Relaxed crystal structures

SnGeO4 (I-4), relaxed in r2SCAN:
{"group": "I-4", "cell": {"a": 5.394, "c": 7.758}, "sites": [["Ge", "2a", 0, 0, 0], ["Sn", "2c", 0, 0.5, 0.25], ["O", "8g", 0.1484, 0.2298, 0.1204]]}

PbSnO4 (I-4), relaxed in r2SCAN:
{"group": "I-4", "cell": {"a": 6.036, "c": 6.971}, "sites": [["Pb", "2a", 0, 0, 0], ["Sn", "2c", 0, 0.5, 0.25], ["O", "8g", 0.1654, 0.264, 0.1216]]}

SnSiO4 (I-4), relaxed in r2SCAN:
{"group": "I-4", "cell": {"a": 5.247, "c": 7.759}, "sites": [["Sn", "2a", 0, 0, 0], ["Si", "2c", 0, 0.5, 0.25], ["O", "8g", 0.1342, 0.2793, 0.1347]]}

PbSiO4 (I-4), relaxed in r2SCAN:
{"group": "I-4", "cell": {"a": 5.349, "c": 7.506}, "sites": [["Pb", "2a", 0, 0, 0], ["Si", "2c", 0, 0.5, 0.25], ["O", "8g", 0.1572, 0.2944, 0.1351]]}
